Relaxed surfaces of KB6 (Pm-3m)

Miller indices refer to the conventional cell with roughly a = 4.2 Å. A slab's termination, or an adsorbate's site, needn't be the most stable one. Unless it was free, the lattice is the bulk crystal's, which may come from another functional.

A (111) slab (24 B and 4 K atoms), relaxed in r2SCAN:
28
Lattice="5.9548 0 0 2.9774 5.157 0 0 0 23.8206" pbc="T T F"
B 5.948 0.937 7.89
K 2.971 1.861 7.899
B 3.953 4.901 8.083
B 7.944 4.901 8.083
B 5.948 2.42 8.712
B 5.052 3.906 8.712
B 6.845 3.906 8.712
B 5.052 2.902 10.177
B 6.845 2.902 10.177
B 5.948 4.478 10.157
K 5.948 0.001 10.837
B 2.971 0.697 11.152
B 2.086 2.229 11.163
B 3.855 2.229 11.163
B 2.086 1.194 12.636
B 3.855 1.194 12.636
B 2.971 2.726 12.647
K 5.948 3.422 12.963
B 0.89 0.521 13.622
B 5.052 0.521 13.622
B 2.971 4.102 13.642
B 5.948 1.003 15.087
B 3.868 4.674 15.088
B 8.029 4.674 15.088
B 4.967 3.679 15.717
B 6.93 3.679 15.717
K 2.971 1.562 15.9
B 5.948 2.486 15.909

A (111) slab with O added as an adsorbate (72 B, 12 K and 1 O atoms), relaxed in r2SCAN with the first 42 atoms held:
85
Lattice="8.9322 5.157 0 0 10.314 0 0 0 23.8206" pbc="T T F"
K 2.971 1.861 6.649
B 2.971 6.094 6.64
B 8.926 6.094 6.64
K 5.948 7.018 6.649
B 5.948 11.251 6.64
K 8.926 12.175 6.649
B 1.989 4.901 6.833
B 3.953 4.901 6.833
B 7.944 4.901 6.833
B 0.975 10.058 6.833
B 4.967 10.058 6.833
B 6.93 10.058 6.833
B 0.89 3.906 7.462
B 5.052 3.906 7.462
B 2.971 7.577 7.462
B 8.926 7.577 7.462
B 2.074 9.063 7.462
B 3.868 9.063 7.462
B 8.029 9.063 7.462
B 5.948 12.734 7.462
B 6.845 14.22 7.462
B 0.89 2.902 8.927
B 5.948 4.478 8.907
B 2.074 8.059 8.927
B 3.868 8.059 8.927
B 8.029 8.059 8.927
B 2.971 9.635 8.907
B 8.926 9.635 8.907
B 5.052 13.216 8.927
B 6.845 13.216 8.927
K 2.971 5.158 9.587
K 8.926 5.158 9.587
K 5.948 10.315 9.587
B 2.086 2.229 9.913
B 3.855 2.229 9.913
B 5.948 5.854 9.902
B 0.878 7.386 9.913
B 5.064 7.386 9.913
B 6.833 7.386 9.913
B 2.971 11.011 9.902
B 8.926 11.011 9.902
B 8.041 12.543 9.913
B 2.975 2.727 11.391
B 5.062 6.346 11.387
B 6.831 6.345 11.397
B 0.872 6.354 11.38
B 5.953 7.877 11.387
B 2.085 11.514 11.361
B 3.852 11.504 11.379
B 8.027 11.52 11.389
B 8.925 13.047 11.407
K 2.973 8.578 11.704
K 8.922 8.589 11.712
K 5.948 13.732 11.807
B 0.911 0.538 12.331
B 2.955 4.103 12.383
B 2.063 5.685 12.36
B 3.857 5.668 12.377
B 8.037 5.681 12.405
B 5.957 9.241 12.371
B 0.017 9.272 12.419
B 5.033 10.805 12.354
B 6.82 10.842 12.386
B 0.118 1.097 13.788
B 2.032 4.687 13.811
B 3.807 4.667 13.84
B 2.945 6.151 13.842
B 5.029 9.763 13.802
B 6.817 9.802 13.829
B 1.011 9.904 13.795
B 5.875 11.248 13.842
B 8.225 4.782 13.882
B 3.939 8.787 14.448
B 2.024 8.855 14.447
B 4.719 3.525 14.501
B 0.955 3.707 14.467
B 7.919 8.824 14.472
K 8.863 11.945 14.537
K 5.948 6.682 14.567
B 2.935 7.618 14.669
B 8.919 7.665 14.689
B 5.556 12.59 14.788
O 7.441 4.361 15.03
B 6.511 13.771 14.974
K 2.817 11.732 15.249

A (111) slab with O added as an adsorbate (72 B, 12 K and 1 O atoms), relaxed in r2SCAN with the first 42 atoms held:
85
Lattice="8.9322 5.157 0 0 10.314 0 0 0 23.8206" pbc="T T F"
K 2.971 1.861 6.649
B 2.971 6.094 6.64
B 8.926 6.094 6.64
K 5.948 7.018 6.649
B 5.948 11.251 6.64
K 8.926 12.175 6.649
B 1.989 4.901 6.833
B 3.953 4.901 6.833
B 7.944 4.901 6.833
B 0.975 10.058 6.833
B 4.967 10.058 6.833
B 6.93 10.058 6.833
B 0.89 3.906 7.462
B 5.052 3.906 7.462
B 2.971 7.577 7.462
B 8.926 7.577 7.462
B 2.074 9.063 7.462
B 3.868 9.063 7.462
B 8.029 9.063 7.462
B 5.948 12.734 7.462
B 6.845 14.22 7.462
B 0.89 2.902 8.927
B 5.948 4.478 8.907
B 2.074 8.059 8.927
B 3.868 8.059 8.927
B 8.029 8.059 8.927
B 2.971 9.635 8.907
B 8.926 9.635 8.907
B 5.052 13.216 8.927
B 6.845 13.216 8.927
K 2.971 5.158 9.587
K 8.926 5.158 9.587
K 5.948 10.315 9.587
B 2.086 2.229 9.913
B 3.855 2.229 9.913
B 5.948 5.854 9.902
B 0.878 7.386 9.913
B 5.064 7.386 9.913
B 6.833 7.386 9.913
B 2.971 11.011 9.902
B 8.926 11.011 9.902
B 8.041 12.543 9.913
B 2.089 1.207 11.378
B 2.974 2.739 11.396
B 0.875 6.364 11.378
B 5.063 6.352 11.39
B 6.834 6.352 11.39
B 5.948 7.881 11.365
B 3.859 11.518 11.393
B 8.038 11.518 11.393
B 8.923 13.053 11.396
K 2.969 8.579 11.712
K 8.928 8.579 11.712
K 5.948 3.457 11.812
B 5.948 9.243 12.328
B 2.951 4.122 12.4
B 2.042 5.682 12.364
B 3.858 5.688 12.381
B 8.039 5.688 12.381
B 0.013 9.279 12.4
B 0.922 10.839 12.364
B 5.056 10.81 12.379
B 6.84 10.81 12.379
B 0.057 1.047 13.827
B 2.029 4.704 13.831
B 2.907 6.204 13.827
B 5.056 9.67 13.783
B 6.841 9.67 13.783
B 0.936 9.861 13.831
B 3.773 4.702 13.856
B 8.124 4.702 13.856
B 5.948 11.101 13.86
B 3.919 8.741 14.432
B 7.977 8.741 14.432
B 0.976 3.699 14.502
B 1.989 8.856 14.502
K 3.066 11.984 14.502
K 8.831 11.984 14.502
B 5.196 4.523 14.616
B 6.7 4.523 14.616
B 0.076 2.464 14.736
B 2.889 7.621 14.736
O 5.948 12.082 14.927
B 5.948 13.381 14.858
K 5.948 7.116 15.761

A (111) slab (72 B and 12 K atoms), relaxed in r2SCAN with the first 42 atoms held:
84
Lattice="8.9322 5.157 0 0 10.314 0 0 0 23.8206" pbc="T T F"
K 2.971 1.861 6.649
B 2.971 6.094 6.64
B 8.926 6.094 6.64
K 5.948 7.018 6.649
B 5.948 11.251 6.64
K 8.926 12.175 6.649
B 1.989 4.901 6.833
B 3.953 4.901 6.833
B 7.944 4.901 6.833
B 0.975 10.058 6.833
B 4.967 10.058 6.833
B 6.93 10.058 6.833
B 0.89 3.906 7.462
B 5.052 3.906 7.462
B 2.971 7.577 7.462
B 8.926 7.577 7.462
B 2.074 9.063 7.462
B 3.868 9.063 7.462
B 8.029 9.063 7.462
B 5.948 12.734 7.462
B 6.845 14.22 7.462
B 0.89 2.902 8.927
B 5.948 4.478 8.907
B 2.074 8.059 8.927
B 3.868 8.059 8.927
B 8.029 8.059 8.927
B 2.971 9.635 8.907
B 8.926 9.635 8.907
B 5.052 13.216 8.927
B 6.845 13.216 8.927
K 2.971 5.158 9.587
K 8.926 5.158 9.587
K 5.948 10.315 9.587
B 2.086 2.229 9.913
B 3.855 2.229 9.913
B 5.948 5.854 9.902
B 0.878 7.386 9.913
B 5.064 7.386 9.913
B 6.833 7.386 9.913
B 2.971 11.011 9.902
B 8.926 11.011 9.902
B 8.041 12.543 9.913
B 2.971 2.728 11.393
B 0.88 6.352 11.382
B 5.061 6.352 11.382
B 6.834 6.352 11.382
B 5.948 7.885 11.393
B 2.084 11.509 11.381
B 3.857 11.509 11.381
B 8.039 11.509 11.382
B 8.925 13.042 11.393
K 2.971 8.579 11.712
K 8.925 8.58 11.712
K 5.948 13.738 11.713
B 0.891 0.524 12.371
B 2.971 4.102 12.392
B 2.073 5.68 12.372
B 3.867 5.68 12.372
B 8.029 5.68 12.373
B 5.948 9.258 12.394
B 5.051 10.837 12.372
B 6.845 10.837 12.372
B 8.925 14.416 12.393
B 2.071 4.674 13.834
B 3.867 4.673 13.834
B 8.029 4.675 13.836
B 2.97 6.161 13.836
B 8.927 6.163 13.835
B 0.894 9.834 13.833
B 5.049 9.834 13.836
B 6.845 9.834 13.837
B 5.948 11.321 13.834
B 0.971 3.682 14.465
B 4.969 3.682 14.465
B 1.992 8.84 14.464
B 3.952 8.84 14.468
B 7.942 8.839 14.469
B 6.931 13.996 14.469
K 5.948 6.721 14.639
B 2.971 7.644 14.658
B 8.923 7.644 14.66
K 2.971 11.88 14.662
K 8.926 11.88 14.651
B 5.95 12.801 14.66
